Relaxed crystal structures

RuSi (P213), relaxed in r2SCANh:
{"group": "P2_13", "cell": {"a": 4.688}, "sites": [["Ru", "4a", 0.1209, 0.1209, 0.1209], ["Si", "4a", 0.4125, 0.4125, 0.4125]]}

FeSi (P213), relaxed in LDA:
{"group": "P2_13", "cell": {"a": 4.369}, "sites": [["Fe", "4a", 0.1132, 0.1132, 0.1132], ["Si", "4a", 0.4092, 0.4092, 0.4092]]}
